Relaxed point defects in Cd4TeS7 (R3)

Each is one defect in a periodic cell, named by the atoms that it adds and removes. Nearby atoms may have rearranged, and its site needn't be the most stable one. Unless it was free, the lattice is the bulk crystal's, which may come from another functional.

One Cd vacancy (Cd15S28Te4, charge -2), loosely relaxed in r2SCAN+rVV10:
47
Lattice="0 0 -11.0679 0 -10.548 -3.6893 -9.1348 5.274 -3.6893" pbc="T T T"
Cd -9.115 -5.277 -18.422
S -7.685 -3.557 -16.919
Cd -7.082 1.181 -14.796
Cd -2.408 -6.701 -14.706
Cd -4.621 -2.635 -14.711
Te -9.102 -4.795 -14.206
S -3.754 -4.804 -13.272
S -8.309 3.084 -13.284
S -6.835 -2.269 -13.243
S -2.282 -8.274 -12.554
S -5.426 -5.79 -12.526
S -6.841 -0.331 -12.495
S -4.662 2.692 -11.696
S -0.024 -5.517 -11.649
Cd -4.512 -7.932 -11.135
Cd -2.102 -4.09 -11.094
Cd -7.001 -3.982 -11.11
Cd -4.597 0.137 -11.092
Cd -6.919 3.985 -11.036
Te -4.543 -2.665 -10.41
S -2.353 0.354 -9.663
S -3.119 -6.123 -9.551
S -8.313 -2.165 -9.554
S -7.717 1.784 -9.598
S -1.41 -7.073 -8.851
S -6.867 -5.599 -8.877
S -0.858 -3.125 -8.822
S -6.033 0.822 -8.839
S -4.469 -2.566 -7.999
Cd -2.157 -9.222 -7.41
Cd -0.036 -5.318 -7.41
Cd -4.515 -5.131 -7.428
Cd -2.181 -1.248 -7.359
Cd -9.115 2.768 -7.421
Cd -6.775 -1.501 -7.342
S -2.269 -4.902 -5.876
S -3.751 0.475 -5.899
S -6.825 3.001 -5.921
S -5.93 -4.472 -5.219
S -2.311 -2.944 -5.167
S -5.424 -0.526 -5.169
S -0.859 -8.431 -5.146
S -0.016 -0.002 -4.417
Te -0.002 -5.289 -2.974
Te -4.633 2.615 -3.04
S -3.076 -0.824 -2.239
S -1.391 -1.796 -1.498

One Cd vacancy (Cd15S28Te4, charge -4), loosely relaxed in r2SCAN+rVV10:
47
Lattice="0 0 -11.0679 0 -10.548 -3.6893 -9.1348 5.274 -3.6893" pbc="T T T"
S -7.66 -3.572 -16.923
S -9.057 -0.128 -15.375
S -4.637 -7.844 -15.331
Cd -4.696 -2.666 -14.676
Cd -7.039 1.285 -14.749
Cd -6.7 -6.661 -14.542
Cd -2.579 -6.836 -14.414
Te -8.986 -4.928 -14.215
S -6.936 -2.243 -13.277
S -3.173 -0.814 -13.273
S -8.253 3.171 -13.258
S -3.807 -4.762 -13.204
S -6.798 -0.298 -12.532
S -2.287 -8.317 -12.288
S -5.381 -5.785 -12.305
Cd -2.033 -3.941 -11.197
Cd -7.001 -3.943 -11.133
Cd -9.108 -0.035 -11.106
Cd -4.641 0.328 -10.935
Cd -4.493 -7.937 -10.617
Te -4.548 -2.547 -10.441
S -2.881 -5.871 -9.66
S -8.323 -2.185 -9.554
S -2.315 0.394 -9.587
S -7.715 1.716 -9.552
S -7.014 -5.575 -8.963
S -1.274 -6.969 -8.945
S -0.784 -3.124 -8.874
S -6.056 0.824 -8.662
S -0.096 -10.485 -8.111
S -4.525 -2.711 -8.043
Cd -2.129 -1.38 -7.47
Cd -2.19 -9.155 -7.397
Cd -9.13 -5.238 -7.373
Cd -4.4 -5.217 -7.357
Cd -6.799 -1.522 -7.355
S -3.663 0.139 -6.051
S -7.143 3.087 -6.131
S -2.198 -4.975 -5.821
S -0.902 -8.403 -5.16
S -5.913 -4.521 -5.245
S -2.354 -2.996 -5.208
S -5.38 -0.69 -5.241
Te -4.633 2.597 -3.881
Cd -0.169 -2.514 -3.832
Te -0.118 -5.358 -3.012
S -1.441 -1.739 -1.524

One S vacancy (Cd16S27Te4, charge -2), loosely relaxed in r2SCAN+rVV10:
47
Lattice="0 0 -11.0679 0 -10.548 -3.6893 -9.1348 5.274 -3.6893" pbc="T T T"
S -7.867 -3.611 -16.789
S -6.26 -4.639 -15.987
Cd -2.337 -6.728 -14.825
Cd -7.013 1.443 -14.722
S -3.711 -4.848 -13.493
S -6.804 -2.165 -13.509
S -8.364 3.163 -13.165
Te -9.074 -5.24 -12.875
S -5.309 -5.832 -12.611
S -6.905 -0.291 -12.627
S -2.239 -8.286 -12.505
S -0.055 -5.218 -11.717
S -4.584 2.56 -11.712
Cd -6.844 -3.921 -11.403
Cd -2.315 -3.895 -11.335
Cd -4.504 -0.041 -11.278
Cd -4.551 -7.902 -11.111
Cd -9.131 -0.033 -11.106
Cd -0.017 -7.899 -11.007
Cd -0.031 -0.004 -11.042
Cd -6.935 3.845 -10.925
Te -4.561 -2.632 -10.341
S -8.265 -2.254 -9.65
S -3.098 -6.045 -9.647
S -7.631 1.688 -9.603
S -2.294 0.286 -9.464
S -6.929 -5.492 -9.011
S -1.442 -7.055 -8.898
S -5.895 0.773 -8.937
S -0.929 -3.127 -8.845
Cd -4.603 -5.058 -7.621
Cd -6.702 -1.475 -7.51
Cd -8.983 2.878 -7.497
Cd -2.469 -1.422 -7.362
S -4.65 -2.7 -6.988
Te -4.515 -7.777 -6.734
Te -9.047 -0.044 -6.738
S -2.165 -4.977 -5.894
S -3.793 0.609 -5.892
S -6.862 3.071 -5.938
S -0.853 -8.483 -5.286
S -2.041 -3.06 -5.106
S -5.492 -0.23 -5.057
Cd -4.572 -2.637 -4.136
Cd -2.083 1.194 -3.867
S -3.038 -0.825 -2.436
S -1.337 -1.716 -1.639

One S vacancy (Cd16S27Te4, charge -4), relaxed in r2SCAN+rVV10:
47
Lattice="0 0 -11.0679 0 -10.548 -3.6893 -9.1348 5.274 -3.6893" pbc="T T T"
S -7.735 -3.823 -16.852
Cd -2.259 -6.95 -14.815
Cd -6.7 -6.622 -14.711
Cd -4.396 -2.776 -14.557
Cd -7.127 1.332 -14.593
Te -8.781 -4.64 -14.238
Cd -8.099 -1.904 -14.029
S -3.537 -5.148 -13.509
S -8.472 3.207 -13.208
S -2.069 -8.399 -12.68
S -5.188 -6.001 -12.598
S -7.241 -0.121 -12.382
S -8.934 -5.177 -11.793
S -4.596 2.498 -11.793
S -0.223 -5.156 -11.725
Te -4.912 -2.671 -11.628
Cd -4.273 -8.057 -11.238
Cd -2.448 -3.918 -11.12
Cd -0.107 -0.038 -11.123
Cd -4.918 0.032 -11.006
Cd -7.047 -3.937 -10.538
S -2.42 0.25 -9.749
S -3.141 -6.077 -9.623
S -7.725 1.985 -9.547
S -8.404 -2.037 -9.404
S -1.076 -2.988 -8.87
S -1.431 -6.919 -8.805
S -6.128 0.865 -8.833
S -6.851 -5.73 -8.727
S -4.77 -2.602 -8.172
Cd -4.449 -5.014 -7.463
Cd -2.678 -1.277 -7.513
Cd -9.04 2.778 -7.391
Cd -0.137 -5.07 -7.306
Cd -6.427 -1.549 -6.698
Te -8.97 -0.14 -6.728
S -3.676 0.527 -6.085
S -2.274 -4.848 -5.869
S -6.79 2.939 -5.922
S -0.926 -8.499 -5.316
S -5.914 -4.655 -5.243
S -2.283 -2.891 -5.165
S -6.06 -1.074 -4.291
Cd -2.145 1.206 -4.168
Te -4.577 2.583 -3.129
S -2.886 -0.676 -2.439
S -1.344 -1.785 -1.615

One S vacancy (Cd16S27Te4, charge -1, atomic moments summing to 0.6 μB), loosely relaxed in r2SCAN+rVV10:
47
Lattice="0 0 -11.0679 0 -10.548 -3.6893 -9.1348 5.274 -3.6893" pbc="T T T"
S -7.773 -3.551 -16.843
S -6.085 -4.506 -16.101
Cd -2.339 -6.742 -14.834
Cd -7 1.37 -14.76
S -3.683 -4.883 -13.408
S -6.866 -2.186 -13.402
S -8.313 3.191 -13.171
Te -9.107 -5.266 -12.944
S -5.352 -5.818 -12.611
S -6.897 -0.273 -12.604
S -2.23 -8.281 -12.505
S -0.017 -5.244 -11.745
S -4.589 2.601 -11.731
Cd -7.023 -4.011 -11.267
Cd -2.209 -3.972 -11.156
Cd -4.57 -7.906 -11.108
Cd -4.498 0.088 -11.093
Cd -0.011 -7.886 -11.029
Cd -6.875 3.922 -10.989
Te -4.593 -2.631 -10.635
S -3.136 -6.084 -9.62
S -8.289 -2.211 -9.635
S -7.647 1.737 -9.624
S -2.222 0.296 -9.479
S -6.909 -5.545 -8.981
S -1.441 -7.046 -8.903
S -5.95 0.8 -8.885
S -0.88 -3.073 -8.809
S -4.588 -2.652 -7.803
Cd -9.071 2.892 -7.552
Cd -0.006 -5.291 -7.41
Cd -4.624 -5.11 -7.394
Cd -6.729 -1.476 -7.307
Cd -2.407 -1.37 -7.316
Te -4.512 -7.882 -6.764
Te -9.091 0.017 -6.773
S -6.891 3.03 -5.954
S -2.267 -4.944 -5.919
S -3.793 0.513 -5.914
S -0.861 -8.487 -5.297
S -2.267 -3.017 -5.146
S -5.437 -0.454 -5.096
Cd -2.054 1.181 -3.888
Cd -4.537 -2.633 -3.697
S -3.003 -0.769 -2.342
S -1.323 -1.757 -1.62
Cd -0.001 -0.007 -0.018

One interstitial Cd atom (Cd17S28Te4, charge +2), relaxed in r2SCAN+rVV10:
49
Lattice="0 0 -11.0679 0 -10.548 -3.6893 -9.1348 5.274 -3.6893" pbc="T T T"
S -6.068 -4.524 -16.235
S -4.562 -7.881 -15.347
S -9.12 -0.024 -15.344
Cd -7.087 1.353 -14.611
Te -9.058 -5.253 -14.052
Cd -4.628 -2.707 -13.437
S -3.041 -0.789 -13.182
S -8.328 3.174 -13.168
S -3.709 -4.976 -13.127
S -7.032 -2.233 -13.129
S -2.333 -8.218 -12.556
S -5.464 -5.852 -12.427
S -1.391 -1.821 -12.447
S -6.904 -0.276 -12.441
Cd -0.098 -7.822 -11.16
Cd -0.009 0.001 -11.016
Cd -4.595 0.169 -10.957
Cd -6.988 -4.094 -10.9
Cd -2.125 -4.024 -10.915
Cd -6.785 3.705 -10.927
Te -4.571 -2.637 -10.334
S -3.091 -6.129 -9.568
S -8.337 -2.193 -9.576
S -2.288 0.389 -9.597
S -7.729 1.743 -9.463
S -1.385 -7.071 -8.862
S -0.844 -3.131 -8.757
S -6.003 0.821 -8.775
S -6.869 -5.632 -8.739
S -4.566 -2.654 -7.925
Cd -4.517 -5.257 -7.464
Cd -6.859 -1.389 -7.495
Cd -2.331 -1.268 -7.51
Cd -2.154 -9.188 -7.441
Cd -0.011 -5.294 -7.331
Cd -4.565 2.626 -7.327
Cd -8.999 2.808 -7.221
S -2.254 -4.975 -5.902
S -7.71 -3.474 -5.894
S -3.706 0.528 -5.913
S -6.805 2.97 -5.765
S -0.861 -8.474 -5.152
S -2.106 -3.013 -5.231
S -5.482 -0.329 -5.239
Cd -4.521 -2.587 -5.125
S -0.041 -0.02 -4.277
Cd -2.313 -6.724 -3.763
Te -0.05 -5.23 -2.984
Te -4.589 2.555 -2.986

One interstitial Cd atom (Cd17S28Te4, charge -2), loosely relaxed in r2SCAN+rVV10:
49
Lattice="0 0 -11.0679 0 -10.548 -3.6893 -9.1348 5.274 -3.6893" pbc="T T T"
S -7.766 -3.54 -16.85
S -6.175 -4.64 -16.098
Cd -2.552 -6.769 -14.836
S -3.738 -4.894 -13.48
S -6.916 -2.336 -13.397
S -8.366 3.094 -13.299
S -5.31 -5.979 -12.671
S -6.955 -0.389 -12.679
S -2.361 -8.307 -12.527
S -0.055 -5.284 -11.8
S -4.672 2.477 -11.806
Cd -4.524 -0.126 -11.543
Cd -2.244 -4.051 -11.356
Cd -6.693 -4.236 -11.342
Cd -0.029 -7.803 -11.106
Cd -6.881 3.748 -11.076
Cd -4.425 -7.893 -10.931
Te -4.503 -2.685 -10.51
S -7.681 1.673 -9.706
S -3.079 -6.06 -9.553
S -2.351 0.32 -9.626
S -8.69 -1.832 -9.413
S -5.917 0.671 -9.28
S -0.974 -3.141 -9.013
S -1.382 -7.054 -8.882
S -6.847 -5.27 -8.821
Cd -6.598 -2.816 -8.49
S -9.004 5.164 -7.984
Cd -0.076 -5.143 -7.579
Cd -2.502 -1.446 -7.606
Cd -2.06 -9.246 -7.404
Cd -9.038 -5.27 -7.394
Cd -4.608 -4.943 -7.343
Cd -9.012 2.484 -7.342
S -4.707 -2.361 -6.927
Te -9.045 -0.491 -6.856
Te -4.565 -7.708 -6.806
Cd -6.246 -0.18 -6.835
Te -0.135 -0.083 -6.689
S -6.722 2.327 -6.211
S -2.261 -4.92 -5.912
S -3.566 0.5 -5.68
S -1.001 -8.464 -5.171
S -2.117 -3.054 -5.03
S -5.062 -0.273 -4.442
Cd -4.578 -2.793 -3.976
Cd -7.07 1.454 -3.796
S -2.917 -0.947 -2.417
S -1.256 -1.796 -1.487

One interstitial Cd atom (Cd17S28Te4, charge +1, atomic moments summing to 0.7 μB), relaxed in r2SCAN+rVV10:
49
Lattice="0 0 -11.0679 0 -10.548 -3.6893 -9.1348 5.274 -3.6893" pbc="T T T"
S -7.73 -3.508 -16.943
S -6.119 -4.572 -16.168
Cd -7.073 1.357 -14.616
Cd -4.591 -2.664 -13.337
S -3.702 -5.013 -13.226
S -7.06 -2.215 -13.231
S -8.34 3.16 -13.17
S -2.336 -8.229 -12.558
S -5.439 -5.869 -12.466
S -1.364 -1.786 -12.477
S -6.933 -0.285 -12.472
S -0.01 -5.277 -11.655
S -4.572 2.628 -11.66
Cd -0.109 -7.824 -11.168
Cd -6.967 -4.053 -10.953
Cd -2.172 -4.023 -10.962
Cd -0.004 0.001 -11.019
Cd -4.577 0.125 -10.986
Cd -6.792 3.721 -10.932
Te -4.577 -2.645 -10.445
Te -9.117 5.265 -10.365
S -3.106 -6.124 -9.56
S -8.322 -2.178 -9.565
S -2.287 0.37 -9.574
S -7.715 1.741 -9.474
S -1.39 -7.063 -8.868
S -6.864 -5.608 -8.774
S -0.864 -3.145 -8.781
S -5.989 0.812 -8.794
S -4.567 -2.646 -7.703
Cd -2.146 -9.182 -7.46
Cd -4.53 -5.197 -7.452
Cd -6.801 -1.406 -7.472
Cd -2.38 -1.317 -7.481
Cd -0.015 -5.288 -7.332
Cd -4.565 2.623 -7.331
Cd -8.993 2.791 -7.233
S -2.23 -4.96 -5.876
S -3.731 0.54 -5.882
S -6.804 2.985 -5.777
S -0.85 -8.467 -5.162
S -2.094 -3.024 -5.133
Cd -4.553 -2.622 -5.079
S -5.481 -0.309 -5.139
S -0.006 -0.01 -4.28
Cd -2.316 -6.735 -3.777
Te -0.008 -5.268 -2.983
Te -4.581 2.617 -2.987
S -2.976 -0.727 -2.188

One interstitial Te atom (Cd16S28Te5, charge +2), loosely relaxed in r2SCAN+rVV10:
49
Lattice="0 0 -11.0679 0 -10.548 -3.6893 -9.1348 5.274 -3.6893" pbc="T T T"
S -4.526 -7.872 -15.369
S -9.117 -0.056 -15.375
Cd -9.087 -2.536 -14.763
Cd -6.976 1.183 -14.641
Te -9.084 -5.299 -14.123
S -3.389 -4.699 -13.467
S -8.408 3.067 -13.319
S -5.362 -5.204 -13.178
S -6.709 -2.163 -13.246
S -3.154 -0.898 -13.192
S -2.276 -8.272 -12.571
S -1.43 -1.802 -12.48
S -6.832 -0.251 -12.452
Cd -7.742 -3.451 -11.338
Cd -6.856 3.656 -11.262
Cd -2.171 -4.049 -11.055
Cd -4.545 0.204 -11.052
Cd -9.112 0.054 -11.017
Cd -0.145 0.057 -11.015
Te -5.786 -5.47 -10.82
Te -4.703 -2.689 -10.543
S -3.018 -6.278 -9.583
S -2.322 0.318 -9.569
S -7.61 1.829 -9.478
S -8.376 -2.041 -9.408
S -1.265 -7.135 -8.796
S -0.89 -3.233 -8.84
S -5.909 0.854 -8.78
S -6.939 -5.83 -8.335
S -4.538 -2.736 -8.145
Cd -2.342 -1.449 -7.472
Cd -4.407 -5.168 -7.286
Cd -6.603 -1.473 -7.274
Cd -4.321 2.338 -7.254
Te -8.988 -0.032 -6.703
S -2.194 -4.916 -5.899
S -7.641 -3.494 -5.876
S -3.666 0.298 -5.839
S -6.971 2.925 -5.654
S -2.15 -2.945 -5.268
S -5.938 -4.456 -5.166
S -0.895 -8.425 -5.135
S -5.395 -0.568 -5.1
S -0.194 -0.095 -4.35
Cd -4.362 -2.633 -3.863
Cd -2.278 -6.667 -3.725
Cd -2.273 1.206 -3.666
Cd -0.04 -2.56 -3.577
Te -4.563 2.617 -3.011

One interstitial Te atom (Cd16S28Te5, charge +4), loosely relaxed in r2SCAN+rVV10:
49
Lattice="0 0 -11.0679 0 -10.548 -3.6893 -9.1348 5.274 -3.6893" pbc="T T T"
S -9.127 -0.033 -15.466
Cd -6.939 1.085 -14.734
Cd -2.552 -6.601 -14.624
Te -9.064 -5.185 -14.161
S -6.866 -2.167 -13.499
S -8.371 3.065 -13.4
S -3.722 -4.758 -13.296
S -5.382 -5.85 -12.69
S -2.311 -8.164 -12.488
S -6.85 -0.32 -12.538
S -4.67 2.638 -11.864
S -8.89 -5.274 -11.745
Cd -6.683 -3.918 -11.641
Cd -6.86 3.825 -11.262
Cd -9.104 0.19 -11.232
Cd -4.55 0.175 -11.162
Cd -2.133 -4.043 -11.107
Cd -4.555 -7.822 -11.037
Cd -0.204 -7.688 -10.889
Cd -0.474 -0.225 -10.949
Te -4.502 -2.553 -10.484
S -3.076 -6.049 -9.565
S -7.651 1.848 -9.615
S -2.421 0.427 -9.462
S -8.8 -2.257 -9.437
S -5.893 0.969 -8.953
S -0.942 -3.097 -8.879
S -1.437 -7.023 -8.723
Te -7.456 -4.177 -8.676
S -4.589 -2.474 -8.094
S -6.34 -6.531 -7.822
Cd -3.957 -4.821 -7.386
Cd -2.337 -1.335 -7.371
Cd -9.094 2.714 -7.41
Cd -6.479 -0.893 -7.22
Te -4.255 -7.703 -6.819
Te -9.101 -0.097 -6.8
S -7.485 -3.523 -6.107
S -3.644 0.547 -5.851
S -2.008 -4.81 -5.777
S -6.754 2.857 -5.784
S -1.513 -8.279 -5.317
S -5.861 -4.48 -5.321
S -2.19 -2.838 -5.18
S -5.248 -0.465 -5.029
Cd -4.475 -2.724 -3.787
Cd -2.066 0.866 -3.822
S -3.174 -0.931 -2.26
S -1.452 -1.868 -1.582

One interstitial Te atom (Cd16S28Te5, charge -2), relaxed in r2SCAN+rVV10:
49
Lattice="0 0 -11.0679 0 -10.548 -3.6893 -9.1348 5.274 -3.6893" pbc="T T T"
S -4.413 -7.975 -15.48
S -9.061 -0.12 -15.38
Cd -0.175 -10.413 -14.758
Cd -9.056 -2.623 -14.695
Cd -2.401 -6.87 -14.52
Cd -7.025 1.32 -14.459
S -3.325 -4.671 -13.525
S -6.806 -2.113 -13.323
S -5.324 -5.103 -13.2
S -3.36 -0.958 -13.151
S -8.305 3.314 -13.076
S -6.812 -0.222 -12.449
S -2.3 -8.238 -12.215
Cd -7.4 -3.469 -11.259
Cd -2.047 -3.889 -11.202
Cd -9.085 0.061 -11.086
Cd -6.504 3.664 -11.057
Te -5.835 -5.694 -10.867
Cd -4.499 0.42 -10.659
Te -4.49 -2.355 -10.604
Te -9.002 5.137 -10.359
S -2.786 -5.942 -9.696
S -8.382 -2.063 -9.447
S -2.179 0.43 -9.408
S -7.569 1.803 -9.441
S -0.783 -3.158 -8.88
S -1.204 -6.997 -8.828
S -7.167 -5.922 -8.538
S -5.967 0.857 -8.518
S -4.634 -2.867 -8.21
Cd -2.394 -1.587 -7.614
Cd -4.219 -5.257 -7.364
Cd -6.647 -1.529 -7.305
Cd -4.472 2.357 -6.788
Te -9.078 -0.113 -6.71
S -3.572 0.007 -5.984
S -7.629 -3.51 -5.886
S -2.11 -4.997 -5.847
S -7.801 2.766 -5.411
S -5.912 -4.532 -5.309
S -2.177 -2.996 -5.336
S -0.956 -8.365 -5.193
S -5.356 -0.683 -5.189
S -0.221 0.098 -4.276
Cd -4.411 -2.695 -3.893
Cd -0.073 -2.502 -3.861
Te -4.641 2.605 -3.94
Cd -2.454 1.072 -3.562
S -1.476 -1.721 -1.575

One interstitial Te atom (Cd16S28Te5, charge +1, atomic moments summing to 0.7 μB), loosely relaxed in r2SCAN+rVV10:
49
Lattice="0 0 -11.0679 0 -10.548 -3.6893 -9.1348 5.274 -3.6893" pbc="T T T"
S -4.502 -7.932 -15.347
Cd -9.026 -2.522 -14.695
Cd -7.015 1.187 -14.592
Te -9.035 -5.292 -14.046
S -3.368 -4.654 -13.48
S -5.368 -5.124 -13.323
S -3.146 -0.846 -13.265
S -8.402 3.103 -13.254
S -6.752 -2.191 -13.233
S -2.175 -8.252 -12.583
S -1.487 -1.785 -12.451
S -6.871 -0.273 -12.446
S -0.035 -5.311 -11.67
Te -5.868 -6.103 -11.216
Cd -6.814 3.631 -11.215
Cd -7.402 -3.585 -11.112
Cd -4.5 0.087 -11.126
Cd -2.247 -4.09 -11.007
Cd -9.126 0.07 -10.995
Cd -0.113 0.061 -10.982
Te -4.676 -2.687 -10.475
S -2.268 0.333 -9.565
S -3.014 -6.268 -9.549
S -7.619 1.773 -9.476
S -8.387 -2.045 -9.399
S -5.941 0.697 -8.88
S -1.258 -7.086 -8.758
S -0.904 -3.197 -8.818
S -6.993 -5.712 -8.409
S -4.514 -2.673 -8.078
Cd -4.432 -5.166 -7.429
Cd -2.313 -1.391 -7.446
Cd -4.259 2.184 -7.436
Cd -2.228 -9.222 -7.338
Cd -6.639 -1.452 -7.293
Te -9.01 0.016 -6.688
S -2.236 -4.886 -5.908
S -7.647 -3.434 -5.857
S -3.644 0.343 -5.806
S -7.134 2.953 -5.524
S -2.174 -2.923 -5.257
S -5.933 -4.425 -5.232
S -0.904 -8.405 -5.103
S -5.407 -0.503 -5.117
S -0.139 0.002 -4.273
Cd -4.429 -2.594 -3.89
Cd -2.299 -6.615 -3.76
Cd -0.116 -2.496 -3.537
Te -4.589 2.641 -2.992

One interstitial S atom (Cd16S29Te4, charge +2), loosely relaxed in r2SCAN+rVV10:
49
Lattice="0 0 -11.0679 0 -10.548 -3.6893 -9.1348 5.274 -3.6893" pbc="T T T"
S -6.076 -4.412 -16.091
S -4.641 -7.759 -15.335
Cd -4.598 -2.616 -14.764
Cd -9.11 -2.474 -14.85
Te -9.1 -5.252 -14.129
S -8.393 3.099 -13.421
S -3.619 -4.74 -13.297
S -6.884 -2.228 -13.276
S -2.255 -8.273 -12.645
S -6.945 -0.266 -12.578
S -4.82 -5.67 -11.925
S -9.045 -5.294 -11.74
S -0.017 -5.218 -11.715
Cd -1.977 -3.609 -11.258
Cd -4.533 0.282 -11.257
Cd -6.966 3.716 -11.339
Cd -7.164 -3.735 -11
Te -4.665 -2.447 -10.489
S -3.832 -5.254 -10.086
S -2.285 0.318 -9.652
S -7.731 1.842 -9.626
S -8.424 -2.02 -9.531
S -3.306 -7.171 -9.401
S -6.119 0.685 -9.037
S -1.326 -7.196 -8.897
S -6.964 -5.527 -8.867
S -0.897 -3.159 -8.906
S -4.558 -2.539 -8.091
Cd -4.541 2.082 -7.704
Cd -0.084 -5.211 -7.353
Cd -9.035 2.748 -7.415
Cd -6.742 -1.406 -7.312
Cd -2.321 -1.448 -7.349
Cd -4.846 -4.967 -7.212
Te -4.487 -7.76 -6.728
Te -9.119 0.008 -6.738
S -2.384 -4.883 -5.956
S -7.707 -3.446 -5.876
S -3.702 0.305 -5.865
S -6.785 3.09 -5.946
S -0.912 -8.39 -5.173
S -2.309 -2.974 -5.124
S -5.434 -0.545 -5.129
Cd -2.362 -6.63 -3.762
Cd -6.87 1.315 -3.776
Cd -0.027 -10.445 -3.685
Cd -2.131 1.16 -3.668
S -3.164 -0.813 -2.273
S -1.375 -1.611 -1.618

One interstitial S atom (Cd16S29Te4, charge -2), loosely relaxed in r2SCAN+rVV10:
49
Lattice="0 0 -11.0679 0 -10.548 -3.6893 -9.1348 5.274 -3.6893" pbc="T T T"
Cd -9.11 -5.278 -18.418
S -7.675 -3.54 -16.901
S -6.028 -4.355 -15.934
Cd -6.952 1.416 -14.753
Cd -4.641 -2.602 -14.271
S -3.644 -5.074 -13.404
S -7.257 -2.136 -13.421
S -8.283 3.178 -13.246
S -2.319 -8.297 -12.633
S -5.356 -5.876 -12.553
S -7.162 -0.227 -12.639
S -0.095 -5.126 -11.754
S -4.647 2.566 -11.759
S -8.874 -5.266 -11.749
Te -4.662 -2.465 -11.369
Cd -0.129 -7.736 -11.294
Cd -2.177 -3.719 -11.261
Cd -4.51 0.175 -11.019
Cd -6.751 3.894 -11.01
Cd -6.945 -3.821 -10.794
S -7.724 1.817 -9.664
S -3.583 -5.028 -9.47
S -8.359 -1.984 -9.497
S -2.228 0.269 -9.548
S -3.298 -6.987 -9.395
S -6.126 0.694 -8.951
S -1.318 -7.269 -8.888
S -0.901 -3.038 -8.943
S -6.892 -5.572 -8.807
S -4.66 -2.45 -7.992
Cd -4.697 2.418 -7.708
Cd -0.168 -5.183 -7.464
Cd -8.991 2.735 -7.453
Cd -1.963 -9.292 -7.397
Cd -2.556 -1.5 -7.121
Cd -4.634 -4.781 -7.018
Cd -6.576 -1.391 -6.966
Te -4.429 -7.715 -6.823
Te -9.058 -0.066 -6.762
Te -0.098 -0.035 -6.746
S -6.808 3.053 -5.911
S -2.243 -4.828 -5.808
S -3.815 0.467 -5.805
S -0.803 -8.417 -5.127
S -2.294 -2.962 -4.891
S -5.378 -0.472 -4.817
Cd -2.396 -6.766 -3.831
S -2.834 -0.665 -2.379
S -1.216 -1.674 -1.608

Cd in place of one Te atom (Cd17S28Te3, charge +2), relaxed in r2SCAN+rVV10:
48
Lattice="0 0 -11.0679 0 -10.548 -3.6893 -9.1348 5.274 -3.6893" pbc="T T T"
S -7.826 -3.62 -16.66
S -6.016 -4.501 -16.097
S -9.086 0.247 -15.424
Cd -2.331 -6.689 -14.715
Cd -4.514 -2.648 -14.699
Cd -9.107 -2.193 -14.684
S -3.717 -4.814 -13.255
S -6.842 -2.226 -13.306
S -8.352 3.305 -12.962
S -6.926 -0.283 -12.567
S -5.418 -5.77 -12.543
S -2.234 -8.226 -12.409
S -4.393 2.477 -11.725
Cd -0.001 -10.543 -11.337
Cd -7.167 -4.055 -11.261
Cd -4.649 -0.01 -11.127
Cd -4.579 -7.852 -11.013
Cd -2.179 -3.932 -11.02
Cd -6.488 3.728 -10.987
Te -4.652 -2.706 -10.439
S -3.101 -6.073 -9.575
S -8.297 -2.221 -9.617
S -7.636 1.764 -9.627
S -2.095 0.31 -9.281
S -6.887 -5.555 -8.953
S -1.428 -7.082 -8.863
S -5.914 0.869 -8.882
S -0.895 -3.081 -8.699
S -4.792 -2.714 -8.034
Cd -9.049 2.953 -7.586
Cd -6.805 -1.224 -7.442
Cd -0.042 -5.326 -7.332
Cd -4.633 -5.194 -7.344
Cd -2.67 -1.515 -7.283
Te -4.459 -7.952 -6.753
S -2.321 -4.927 -5.881
S -3.784 0.457 -5.921
S -6.897 3.02 -5.927
S -0.885 -8.46 -5.268
S -2.299 -2.978 -5.155
S -5.427 -0.582 -5.181
S -0.002 -0.002 -5.128
Cd -2.035 1.087 -3.878
Cd -6.799 1.251 -3.743
Te -0.025 -5.171 -3.07
S -3.06 -0.804 -2.231
S -1.366 -1.811 -1.564
Cd -0.005 0 -0.194

Cd in place of one Te atom (Cd17S28Te3, charge -2, atomic moments summing to 1.1 μB), loosely relaxed in r2SCAN+rVV10:
48
Lattice="0 0 -11.0679 0 -10.548 -3.6893 -9.1348 5.274 -3.6893" pbc="T T T"
S -4.635 -7.842 -15.416
Cd -2.422 -6.613 -14.773
Cd -9.103 -2.659 -14.821
Cd -4.576 -2.633 -14.757
Cd -6.979 1.212 -14.783
Cd -9.132 5.27 -14.738
Cd -9.119 -5.28 -14.153
S -8.322 3.047 -13.383
S -3.742 -4.802 -13.272
S -6.834 -2.283 -13.261
S -2.349 -8.219 -12.597
S -5.41 -5.805 -12.539
S -1.449 -1.819 -12.468
S -6.843 -0.311 -12.534
S -0.025 -5.372 -11.711
Cd -2.2 -4.049 -11.076
Cd -9.119 0.014 -11.075
Cd -4.582 0.178 -11.105
Cd -6.866 3.92 -11.133
Cd -7.021 -4.087 -11.033
Te -4.625 -2.644 -10.45
S -2.323 0.414 -9.695
S -3.097 -6.102 -9.573
S -8.31 -2.139 -9.57
S -7.677 1.784 -9.567
S -1.391 -7.058 -8.86
S -0.845 -3.184 -8.905
S -6.833 -5.624 -8.78
S -5.964 0.806 -8.841
S -4.456 -2.601 -8.027
Cd -4.511 -5.135 -7.39
Cd -6.686 -1.388 -7.423
Cd -2.294 -1.258 -7.425
Cd -4.565 2.635 -7.366
Cd -2.081 -9.316 -7.324
Te -9.111 0.029 -6.737
S -7.603 -3.468 -6.022
S -2.272 -4.911 -5.881
S -3.75 0.504 -5.87
S -6.827 3.001 -5.88
S -5.943 -4.414 -5.225
S -2.312 -2.963 -5.156
S -5.439 -0.506 -5.152
S -0.84 -8.371 -5.085
S -0.001 -0.013 -4.221
Cd -0.012 -2.448 -3.665
Te -4.526 2.597 -3.082
S -3.116 -0.86 -2.193
